Relaxed structures from a DFT study of these cases:
- an O vacancy with added H near the interface of amorphous Al2O3 on amorphous InGaZnO4
- an O vacancy near the interface of amorphous Al2O3 on amorphous InGaZnO4

They can include metastable forms and reference structures, such as a clean host or a free molecule. Learned potentials proposed many of the starting structures, and made any amorphous part.

A periodic cell (Al52Ga20HIn20O157Zn20, charge +2, net moment 1 μB), relaxed in r2SCAN:
270
Lattice="11 0 0 0 11 0 0 0 25.6374" pbc="T T T"
O 7.616 9.538 0.249
Ga 8.302 3.786 0.321
O 0.314 9.965 0.261
In 2.594 3.979 0.485
Zn 6.934 0.317 0.586
Zn 3.641 0.549 0.663
O 5.731 7.214 0.679
Ga 5.708 5.327 1.123
O 8.979 5.364 1.089
In 3.586 7.521 1.096
In 9.44 9.12 1.121
O 5.923 3.284 1.197
In 10.963 6.178 1.175
O 1.407 7.748 1.157
O 3.853 5.408 1.343
O 3.391 9.773 1.504
O 3.129 2.232 1.582
O 9.059 2.679 1.619
Zn 10.956 2.909 1.652
O 0.451 1.002 1.774
Zn 1.523 9.674 1.858
O 5.696 0.337 2.133
O 0.915 4.478 2.178
Ga 5.809 2.105 2.556
O 9.677 7.541 2.597
O 8.867 10.534 2.627
O 6.382 5.572 2.942
Zn 8.454 5.802 2.941
Ga 10.442 0.318 3.139
O 4.308 7.727 3.14
In 4.461 9.91 3.322
Ga 2.865 1.981 3.356
Zn 8.782 2.807 3.519
O 0.473 9.724 3.535
O 1.083 6.697 3.766
O 7.105 1.948 3.883
O 4.593 2.649 3.876
Ga 1.338 4.826 3.945
O 3.003 0.281 3.985
Zn 4.986 4.651 4.039
Ga 10.804 7.99 4.013
O 1.66 2.911 4.335
O 9.194 4.513 4.255
Zn 2.891 7.127 4.328
In 6.041 7.329 4.345
O 6.182 9.398 4.338
In 7.603 10.903 4.393
O 10.001 1.45 4.494
O 3.182 5.162 4.587
Zn 1.758 10.222 4.982
O 7.915 6.916 5.124
O 3.007 8.797 5.274
Ga 5.638 2.243 5.5
Zn 10.983 2.757 5.595
O 6.077 4.069 5.628
O 0.706 4.7 5.782
O 10.743 8.065 5.854
O 8.834 10.058 5.865
In 8.142 4.95 5.953
O 6.519 0.753 6.075
In 2.674 3.838 6.238
O 5.141 6.758 6.231
O 3.968 2.094 6.504
Zn 0.244 6.302 6.644
In 8.657 8.153 6.744
O 0.924 10.608 6.713
In 3.907 8.194 7.028
In 9.832 0.336 7.13
O 1.335 2.409 7.149
O 9.558 2.481 7.117
Zn 2.58 0.731 7.216
Zn 5.504 5.209 7.435
O 9.414 6.173 7.373
O 1.796 7.318 7.537
Ga 0.774 8.899 7.497
O 4.099 10.285 7.628
O 7.364 4.471 7.846
O 3.799 4.349 7.948
In 6.241 10.713 7.871
O 6.959 8.664 8.028
Ga 4.225 2.584 8.385
O 10.102 8.874 8.379
O 8.189 0.326 8.537
In 7.859 2.534 8.485
O 5.874 1.817 8.557
In 0.094 2.922 8.72
Zn 8.614 5.464 9.006
O 1.832 9.441 9.136
O 10.674 0.882 9.165
O 3.002 1.267 9.194
O 4.173 8.069 9.163
O 5.778 5.683 9.547
Zn 2.214 7.362 9.491
Ga 3.708 9.907 9.499
O 9.416 3.781 9.679
In 6.244 7.679 9.705
Zn 1.16 10.982 9.924
Ga 9.94 8.018 10.01
O 5.437 10.495 10.128
O 1.405 3.679 10.209
O 8.42 6.927 10.324
O 4.366 3.099 10.366
O 0.41 6.983 10.358
In 9.094 0.352 10.495
Zn 5.758 1.505 10.578
O 7.634 1.908 10.623
Ga 4.567 4.895 10.61
Ga 2.629 2.386 10.76
O 2.997 6.112 10.842
O 9.697 9.477 11.223
O 1.5 1.038 11.414
In 1.004 5.301 11.44
O 3.21 9.637 11.482
In 8.911 3.174 11.691
O 5.61 7.847 11.825
Zn 5.012 10.162 12.017
Zn 8.588 6.037 12.208
Ga 4.027 6.88 12.245
O 9.81 1.371 12.261
O 10.204 4.725 12.419
O 5.119 1.198 12.515
O 4.715 5.192 12.487
H 4.248 1.749 12.589
O 7.548 4.451 12.61
O 3.044 2.599 12.706
Ga 2.111 9.283 12.886
Ga 9.747 9.096 13.039
O 8.403 7.778 13.145
Ga 1.616 1.467 13.16
O 0.463 8.336 13.228
Ga 6.64 8.097 13.354
O 3.028 7.725 13.487
O 1.354 5.387 13.582
O 6.175 9.936 13.603
Zn 3.882 4.038 13.785
O 1.746 10.776 13.926
O 7.639 2.03 14.037
Ga 5.957 1.38 14.223
O 0.585 2.574 14.181
Al 10.799 4.481 14.216
Al 7.425 3.904 14.3
Al 0.742 6.929 14.286
In 9.641 1.445 14.391
O 9.627 10.291 14.417
O 10.169 6.241 14.738
O 5.546 3.197 14.829
O 9.245 3.721 14.874
O 5.597 7.801 14.899
O 7.238 5.604 15.06
Al 5.287 9.63 15.105
O 3.54 9.464 15.202
Al 3.49 7.594 15.33
O 4.072 5.873 15.4
O 2.989 3.605 15.634
O 1.8 6.997 15.673
Al 2.141 10.509 15.717
Al 8.739 6.394 15.812
Al 1.272 2.623 16.025
O 0.573 4.347 15.987
Al 2.295 5.247 15.994
Al 5.785 6.181 16.05
Al 9.781 9.701 16.117
O 2.279 1.175 16.157
O 8.81 8.169 16.177
O 0.564 9.815 16.347
O 10.524 1.912 16.438
Al 4.609 3.341 16.432
Al 9.706 3.535 16.702
O 5.772 9.693 16.771
O 8.361 10.543 16.828
O 5.705 4.603 17.082
O 8.838 5.13 17.108
O 7.965 2.701 17.181
O 3.91 7.74 17.224
Al 7.392 8.911 17.152
O 6.803 7.046 17.293
O 2.882 10.293 17.566
O 4.411 2.169 17.725
Al 7.312 4.265 17.704
Al 8.012 1.021 17.8
O 2.496 5.322 17.757
Al 4.346 9.345 17.818
Al 2.73 1.217 18.031
O 1.566 2.722 17.969
Al 1.044 9.702 18.104
Al 2.774 6.956 18.349
O 10.298 3.577 18.477
O 1.443 8.059 18.53
O 6.52 0.602 18.626
Al 1.189 4.413 18.642
Al 10.954 1.887 18.71
O 10.298 9.253 18.651
O 1.019 0.351 18.782
O 0.147 5.838 18.814
O 9.412 0.947 18.875
O 7.257 8.868 18.901
Al 7.317 7.034 19.09
Al 9.5 5.15 19.246
O 7.563 4.852 19.325
O 9.04 6.926 19.314
Al 10.769 7.547 19.266
Al 5.219 1.673 19.359
O 4.707 9.412 19.584
O 3.501 1.023 19.698
Al 9.494 10.401 19.754
O 3.528 6.829 19.927
Al 6.492 10.164 19.919
O 1.932 4.356 20.321
O 6.05 6.569 20.258
O 0.56 2.019 20.442
O 6.072 2.941 20.37
Al 1.039 0.288 20.73
O 8.056 10.538 20.71
Al 6.229 4.775 20.754
Al 4.923 7.886 20.768
O 2.191 9.896 20.797
O 5.598 0.519 20.867
O 9.868 4.796 20.949
Al 3.857 10.66 20.878
O 0.221 7.553 20.982
Al 3.013 5.585 21.061
O 10.552 10.418 21.108
Al 1.373 3.115 21.493
O 6.279 8.942 21.478
O 4.456 4.693 21.586
Al 6.659 1.793 21.798
Al 1.748 8.28 21.785
Al 0.132 5.883 21.853
O 3.672 8.312 22.012
O 8.325 2.447 22.237
O 1.903 6.364 22.18
Al 7.654 9.759 22.24
O 7.255 4.987 22.27
Al 8.929 4.297 22.395
O 1.071 0.577 22.529
O 2.781 2.553 22.464
O 3.916 0.029 22.709
O 0.512 4.071 22.661
Al 4.21 3.506 22.898
Al 10.682 10.332 22.904
O 9.125 9.162 23.025
O 7.006 0.223 23.068
O 5.69 2.573 23.084
O 9.829 6.041 23.085
Al 2.539 0.957 23.314
O 0.841 8.948 23.282
O 5.077 6.503 23.568
Al 6.628 5.827 23.72
Al 4.175 7.955 23.654
Al 5.366 10.885 23.727
Al 9.307 7.542 23.797
Al 8.75 1.804 23.858
O 10.052 0.612 24.181
O 9.357 3.623 24.202
O 7.611 7.239 24.22
O 5.385 9.185 24.273
Al 0.138 3.986 24.353
O 4.096 3.579 24.666
O 2.849 8.049 24.77
O 2.2 0.591 24.962
Al 5.756 2.754 24.992
Al 1.08 8.444 25.033
O 5.206 0.931 25.144
O 6.711 4.652 25.085
O 7.539 2.029 25.16
O 1.024 5.206 25.231
Al 6.583 8.28 25.243
O 10.298 7.725 25.257
O 0.616 2.626 25.368
Al 0.502 0.791 25.526

A periodic cell (Al52Ga20HIn20O157Zn20, charge +3), relaxed in r2SCAN:
270
Lattice="11 0 0 0 11 0 0 0 25.6374" pbc="T T T"
O 7.608 9.53 0.247
Ga 8.319 3.792 0.328
O 0.309 9.968 0.272
In 2.611 4.005 0.481
Zn 6.965 0.306 0.661
Zn 3.575 0.574 0.676
O 5.729 7.22 0.659
Ga 5.728 5.343 1.094
O 8.991 5.371 1.109
In 3.608 7.546 1.089
In 9.439 9.133 1.089
O 5.909 3.287 1.186
In 10.967 6.199 1.184
O 1.423 7.761 1.166
O 3.873 5.42 1.349
O 3.123 2.255 1.609
O 9.104 2.699 1.63
O 3.371 9.839 1.581
Zn 0.004 2.948 1.652
O 0.453 1.027 1.778
Zn 1.495 9.674 1.875
O 0.934 4.53 2.2
O 5.854 0.315 2.345
O 8.828 10.631 2.521
Ga 5.814 2.147 2.562
O 9.646 7.594 2.596
O 6.419 5.608 2.902
Zn 8.475 5.845 2.961
Ga 10.399 0.36 3.108
O 4.321 7.742 3.114
Ga 2.855 2.064 3.392
In 4.34 9.926 3.448
Zn 8.822 2.911 3.51
O 0.418 9.777 3.538
O 1.022 6.781 3.784
O 7.146 2.103 3.858
O 4.598 2.733 3.864
Zn 4.981 4.734 3.966
Ga 1.349 4.928 3.962
Ga 10.721 8.061 4.045
O 2.962 0.397 4.097
Zn 2.848 7.205 4.238
In 7.408 10.93 4.159
O 9.305 4.567 4.302
In 6.047 7.349 4.329
O 1.679 3.04 4.371
O 10.096 1.486 4.538
O 6.04 9.413 4.507
O 3.206 5.271 4.567
Zn 1.668 10.298 5.004
O 7.935 6.954 5.085
O 2.978 8.894 5.159
Ga 5.702 2.413 5.456
Zn 0.039 2.995 5.588
O 6.127 4.229 5.563
O 8.736 10.06 5.588
O 6.531 0.871 5.943
O 0.796 4.877 5.854
O 10.68 8.189 5.888
In 8.171 5.008 5.971
O 5.178 6.881 6.248
In 2.755 4.001 6.273
In 9.784 0.548 6.546
O 4.094 2.281 6.544
Zn 0.22 6.467 6.681
In 8.635 8.247 6.698
O 0.857 10.752 6.718
In 3.85 8.274 6.923
O 9.643 2.652 7.041
Zn 2.67 0.938 7.168
O 1.423 2.535 7.152
O 9.367 6.271 7.408
Zn 5.579 5.407 7.489
O 4.111 10.392 7.485
O 1.755 7.551 7.56
Ga 0.759 9.149 7.686
In 6.283 10.798 7.662
O 3.894 4.532 7.946
O 7.34 4.454 7.856
O 8.335 0.407 8.145
O 7.04 8.828 8.052
Ga 4.408 2.786 8.415
In 7.99 2.54 8.48
O 5.99 1.815 8.605
O 10.109 9 8.572
In 0.143 2.992 8.715
Zn 8.515 5.483 9.032
O 4.126 8.144 9.067
O 3.193 1.442 9.2
O 1.895 9.697 9.21
O 10.795 1.035 9.341
Ga 3.759 10.012 9.319
Zn 2.304 7.365 9.468
O 5.949 5.988 9.602
O 9.397 3.748 9.692
In 6.198 8.036 9.781
Zn 1.415 0.364 9.955
In 9.198 10.94 10
Ga 10.044 7.92 10.089
O 5.446 10.345 10.079
O 1.497 3.663 10.223
O 4.595 3.4 10.321
O 8.591 6.831 10.397
O 0.583 6.974 10.38
Zn 5.946 1.414 10.539
O 7.913 1.522 10.588
Ga 2.928 2.594 10.811
Ga 4.822 5.163 10.751
O 3.136 6.157 10.91
O 9.585 9.357 11.276
In 1.111 5.259 11.453
O 2.105 1.083 11.564
In 9.027 2.904 11.694
O 3.197 9.253 11.684
O 5.668 8.185 11.928
Zn 8.786 5.859 12.139
Ga 3.892 7.442 12.083
Zn 4.954 10.241 12.084
O 5.033 1.272 12.199
O 10.313 4.527 12.38
O 10.218 1.276 12.468
O 7.617 4.319 12.498
O 3.245 3.253 12.629
O 5.04 5.794 12.616
H 3.952 2.579 12.747
Ga 1.029 1.305 12.973
Ga 1.906 9.208 13.004
Ga 9.488 8.904 13.083
O 8.244 7.495 13.188
O 0.275 8.226 13.248
Ga 6.432 7.004 13.321
O 1.431 5.285 13.589
O 2.765 7.569 13.582
O 7.728 1.944 13.69
Ga 5.993 1.378 13.755
Zn 3.647 4.701 13.794
O 1.527 10.734 13.938
O 5.806 10.558 13.967
O 0.738 2.616 14.201
Al 7.441 3.769 14.193
Al 10.848 4.329 14.189
Al 0.773 6.835 14.259
O 9.487 10.152 14.432
In 9.555 1.302 14.521
O 10.184 6.091 14.652
O 5.678 2.938 14.811
O 9.218 3.602 14.827
O 5.515 7.742 14.824
O 7.117 5.622 14.856
Al 5.196 9.474 15.121
O 3.42 9.372 15.2
O 4.007 5.827 15.396
Al 3.341 7.529 15.383
O 2.986 3.568 15.7
Al 8.729 6.321 15.666
Al 2.055 10.461 15.71
O 1.693 6.864 15.761
Al 1.322 2.556 15.992
O 0.523 4.261 16.032
Al 2.196 5.141 16.127
Al 5.715 6.122 16.08
Al 9.733 9.58 16.127
O 2.293 1.1 16.185
O 8.773 8.052 16.171
Al 4.631 3.174 16.342
O 10.518 1.833 16.391
O 0.507 9.746 16.367
Al 9.715 3.484 16.671
O 5.702 9.587 16.777
O 8.325 10.447 16.836
O 8.742 5.047 16.947
O 5.71 4.494 16.962
O 7.955 2.59 17.142
Al 7.336 8.826 17.139
O 3.853 7.65 17.235
O 6.727 6.972 17.283
O 2.833 10.204 17.593
O 4.415 2.075 17.711
Al 7.301 4.16 17.651
Al 7.987 0.932 17.808
O 2.476 5.249 17.85
Al 4.297 9.264 17.845
Al 2.714 1.142 18.046
O 1.529 2.651 17.988
Al 1.013 9.632 18.124
Al 2.74 6.89 18.407
O 10.23 3.507 18.464
O 6.5 0.515 18.634
O 1.406 7.985 18.562
Al 10.926 1.826 18.727
Al 1.172 4.328 18.709
O 10.266 9.172 18.67
O 0.987 0.287 18.801
O 9.394 0.874 18.87
O 0.116 5.744 18.854
O 7.231 8.781 18.892
Al 7.288 6.951 19.07
O 7.543 4.757 19.275
Al 9.471 5.058 19.297
O 9.008 6.828 19.306
Al 10.734 7.466 19.284
Al 5.204 1.593 19.364
O 4.689 9.333 19.599
O 3.487 0.953 19.712
Al 9.48 10.335 19.765
Al 6.477 10.08 19.921
O 3.517 6.77 19.968
O 6.035 6.485 20.249
O 6.056 2.865 20.387
O 1.92 4.297 20.371
O 0.534 1.981 20.451
Al 1.024 0.243 20.733
O 8.037 10.47 20.712
Al 6.212 4.7 20.753
Al 4.922 7.815 20.787
O 2.167 9.849 20.814
O 5.584 0.439 20.88
Al 3.846 10.585 20.908
O 9.845 4.723 20.987
O 0.191 7.49 21.002
Al 3.004 5.528 21.104
O 10.535 10.379 21.119
Al 1.354 3.05 21.529
O 6.284 8.86 21.484
O 4.453 4.632 21.608
Al 6.646 1.719 21.811
Al 1.729 8.238 21.793
Al 0.126 5.828 21.879
O 3.666 8.301 22.012
O 1.896 6.336 22.205
O 8.304 2.403 22.262
O 7.234 4.938 22.271
Al 7.637 9.707 22.252
Al 8.899 4.241 22.423
O 1.052 0.554 22.531
O 2.773 2.504 22.484
O 0.519 4.042 22.684
O 3.911 10.993 22.745
Al 4.209 3.441 22.911
Al 10.667 10.305 22.912
O 9.12 9.137 23.041
O 7.001 0.182 23.082
O 5.672 2.482 23.113
O 9.826 5.996 23.114
Al 2.523 0.913 23.318
O 0.834 8.926 23.29
O 5.072 6.497 23.551
Al 6.621 5.815 23.706
Al 4.178 7.957 23.651
Al 9.314 7.513 23.8
Al 5.364 10.886 23.772
Al 8.733 1.768 23.883
O 10.046 0.592 24.201
O 9.349 3.594 24.218
O 7.612 7.223 24.209
O 5.389 9.175 24.273
Al 0.13 3.989 24.368
O 4.106 3.554 24.676
O 2.862 8.075 24.783
O 2.176 0.578 24.969
Al 5.757 2.721 25.017
Al 1.086 8.447 25.038
O 6.725 4.653 25.086
O 5.215 0.889 25.238
O 7.539 2.009 25.197
O 1.024 5.21 25.242
Al 6.591 8.273 25.227
O 10.308 7.717 25.26
O 0.621 2.631 25.375
Al 0.481 0.798 25.531

A periodic cell (Al52Ga20HIn20O157Zn20, charge +3), relaxed in HSE06:
270
Lattice="11 0 0 0 11 0 0 0 25.6374" pbc="T T T"
O 7.534 9.462 0.238
O 0.243 9.921 0.208
Ga 8.287 3.691 0.294
In 2.56 3.961 0.473
Zn 6.863 0.242 0.58
O 5.629 7.205 0.608
Zn 3.52 0.576 0.659
Ga 5.681 5.32 1.008
O 8.961 5.295 0.985
In 9.39 9.062 0.975
In 10.923 6.139 1.095
In 3.541 7.484 1.093
O 1.382 7.719 1.129
O 5.877 3.247 1.167
O 3.834 5.362 1.364
O 0.395 0.995 1.71
O 3.119 2.228 1.672
O 9.059 2.672 1.675
Zn 10.971 2.949 1.661
O 3.256 9.929 1.687
Zn 1.396 9.632 1.803
O 0.891 4.575 2.18
O 5.793 0.299 2.301
Ga 5.697 2.126 2.539
O 9.623 7.523 2.463
O 8.797 10.511 2.475
O 6.355 5.67 2.787
Zn 8.382 5.782 2.791
Ga 10.339 0.332 3.008
O 4.22 7.757 3.112
Ga 2.835 2.113 3.459
O 0.347 9.751 3.469
In 4.136 9.949 3.531
Zn 8.756 2.876 3.565
Zn 4.864 4.792 3.825
O 1.027 6.784 3.829
O 7.037 2.008 3.861
O 4.581 2.77 3.891
Ga 10.651 7.989 3.924
In 7.325 10.866 3.921
Ga 1.303 4.937 3.998
O 1.481 3.048 4.176
O 9.22 4.62 4.185
In 5.979 7.415 4.234
O 10.001 1.418 4.444
Zn 2.842 7.175 4.364
O 2.905 0.545 4.462
O 5.876 9.532 4.517
O 3.149 5.223 4.652
O 7.842 7.11 4.989
Zn 1.419 10.221 5.046
O 2.888 8.971 5.137
O 6.184 4.508 5.346
Ga 5.901 2.687 5.448
Zn 0.243 2.85 5.595
O 10.466 8.222 5.708
O 8.226 10.228 5.748
In 8.26 5.221 5.873
O 0.821 4.948 5.968
O 5.039 7.042 6.118
O 7.138 1.651 6.348
In 9.607 0.608 6.41
Zn 3.096 1.11 6.475
O 4.402 2.55 6.622
In 2.741 4.222 6.591
In 8.539 8.298 6.621
O 0.518 10.741 6.646
Zn 0.22 6.661 6.713
O 9.825 2.702 6.927
In 3.904 8.546 6.878
O 1.665 2.428 7.031
Zn 5.606 5.5 7.178
O 4.382 10.676 7.273
O 9.31 6.429 7.375
In 6.601 10.964 7.479
O 1.725 7.828 7.599
O 7.333 4.626 7.667
Ga 0.875 9.459 7.921
O 7.066 8.987 8.018
In 7.976 2.688 8.118
O 4.103 4.673 8.053
O 8.587 0.546 8.302
In 0.117 3.168 8.533
Ga 4.616 2.913 8.587
O 6.177 1.831 8.753
O 4.095 8.527 8.934
O 10.318 9.138 8.861
Zn 8.332 5.646 9.079
O 2.038 10.319 9.092
Ga 3.889 10.552 9.125
O 1.441 4.365 9.375
O 3.551 1.575 9.492
O 9.195 3.7 9.529
Zn 2.487 7.494 9.477
O 6.297 6.278 9.615
In 6.057 8.324 9.735
O 10.848 1.541 9.907
Zn 1.661 0.985 9.985
In 9.576 10.886 9.987
O 5.478 10.449 10.111
Ga 10.379 7.928 10.315
O 5.011 3.565 10.385
O 9.121 6.661 10.491
Zn 6.248 1.288 10.57
Ga 5.149 5.343 10.727
O 0.997 7.181 10.684
O 3.498 6.323 10.75
O 8.124 1.093 11.117
In 1.576 5.137 11.25
Ga 3.706 2.474 11.359
In 9.567 2.927 11.447
O 9.802 9.395 11.419
O 2.269 1.3 11.774
O 3.194 9.217 11.785
O 5.718 8.392 11.894
H 8.173 0.855 12.05
O 5.085 1.411 12.12
Zn 4.834 10.284 12.087
O 3.029 3.944 12.224
Zn 9.167 5.832 12.235
Ga 4 7.435 12.166
O 10.807 4.472 12.348
O 8.104 4.191 12.382
O 5.369 5.944 12.525
O 10.269 1.322 12.689
Ga 1.103 1.254 13.132
Ga 1.934 9.09 13.089
Ga 6.568 7.225 13.167
O 8.374 7.488 13.158
Ga 9.577 8.909 13.185
O 0.303 8.178 13.431
O 2.807 7.451 13.617
Ga 5.761 1.469 13.87
O 7.504 2.027 14.02
Zn 3.564 4.263 14.023
O 1.561 10.648 14
O 5.608 10.642 13.953
Al 7.806 3.828 14.053
Al 0.022 4.217 14.241
O 1.548 5.193 14.189
O 0.911 2.582 14.341
Al 0.763 6.779 14.409
O 9.446 10.147 14.53
In 9.453 1.272 14.639
O 10.166 5.986 14.655
O 4.954 2.79 14.771
O 9.397 3.494 14.811
O 5.731 7.772 14.753
O 7.26 5.42 14.85
Al 5.195 9.432 15.091
O 3.429 9.271 15.24
O 4.102 5.795 15.346
Al 3.338 7.429 15.438
Al 8.742 6.23 15.728
Al 2.066 10.383 15.769
O 2.85 3.566 15.911
Al 5.792 5.948 15.947
O 1.669 6.957 15.916
Al 1.306 2.481 16.134
Al 2.003 5.135 16.094
O 8.796 7.974 16.194
Al 9.727 9.521 16.219
O 2.289 1.022 16.272
O 0.415 4.163 16.253
O 0.498 9.695 16.415
O 10.502 1.732 16.46
Al 4.468 3.104 16.465
Al 9.754 3.408 16.73
O 5.686 9.533 16.756
O 5.719 4.34 16.897
O 8.286 10.351 16.896
O 8.757 4.939 16.994
O 7.964 2.483 17.144
Al 7.296 8.716 17.105
O 6.748 6.831 17.196
O 3.857 7.589 17.276
Al 7.287 4.043 17.619
O 2.81 10.117 17.64
Al 7.95 0.845 17.842
O 4.34 2.008 17.83
O 2.391 5.223 17.837
Al 4.295 9.195 17.834
Al 2.668 1.044 18.122
O 1.487 2.548 18.081
Al 0.998 9.549 18.156
Al 2.701 6.84 18.391
O 10.19 3.416 18.542
O 1.363 7.917 18.641
O 6.452 0.443 18.661
Al 1.106 4.274 18.671
O 10.217 9.091 18.655
Al 10.887 1.745 18.776
O 0.945 0.194 18.85
O 9.355 0.797 18.906
O 0.043 5.678 18.865
O 7.104 8.649 18.854
Al 7.223 6.83 19.019
O 7.472 4.666 19.251
Al 9.409 4.983 19.282
O 8.937 6.75 19.295
Al 10.669 7.388 19.287
Al 5.146 1.496 19.413
O 4.646 9.268 19.609
O 3.433 0.846 19.788
Al 9.461 10.252 19.76
Al 6.43 9.98 19.906
O 3.482 6.704 19.962
O 5.986 6.396 20.231
O 5.99 2.791 20.411
O 1.865 4.238 20.351
O 0.485 1.883 20.503
Al 6.16 4.626 20.731
O 8.003 10.329 20.677
Al 0.985 0.157 20.758
Al 4.881 7.733 20.764
O 2.105 9.752 20.831
O 5.564 0.35 20.913
Al 3.795 10.452 20.927
O 9.772 4.666 20.984
O 0.095 7.418 21.015
Al 2.951 5.462 21.075
O 10.488 10.3 21.131
Al 1.316 3 21.505
O 6.238 8.776 21.491
O 4.394 4.571 21.617
Al 6.592 1.668 21.795
Al 0.067 5.751 21.848
Al 1.664 8.153 21.759
O 3.628 8.253 21.991
O 8.24 2.347 22.238
O 1.842 6.28 22.168
Al 7.592 9.634 22.233
O 7.176 4.87 22.258
Al 8.84 4.173 22.407
O 2.711 2.442 22.49
O 1.006 0.443 22.562
O 0.479 3.988 22.656
O 3.857 10.93 22.745
Al 4.149 3.373 22.902
Al 10.622 10.221 22.911
O 9.068 9.07 23.047
O 7.003 0.133 23.084
O 5.606 2.398 23.116
O 9.785 5.903 23.12
Al 2.475 0.85 23.307
O 0.786 8.835 23.27
O 5.037 6.483 23.557
Al 4.142 7.943 23.628
Al 6.569 5.765 23.67
Al 5.332 10.869 23.723
Al 8.661 1.687 23.839
Al 9.275 7.433 23.76
O 9.986 0.54 24.185
O 9.303 3.51 24.189
O 7.574 7.157 24.197
O 5.358 9.161 24.232
Al 0.077 3.95 24.33
O 4.051 3.503 24.673
O 2.849 8.074 24.796
O 2.128 0.565 24.968
Al 5.711 2.689 24.998
Al 1.056 8.393 24.998
O 6.653 4.599 25.052
O 5.165 0.847 25.214
O 7.496 1.965 25.181
O 1.009 5.155 25.195
O 10.279 7.653 25.212
Al 6.526 8.219 25.169
O 0.57 2.613 25.369
Al 0.419 0.778 25.481
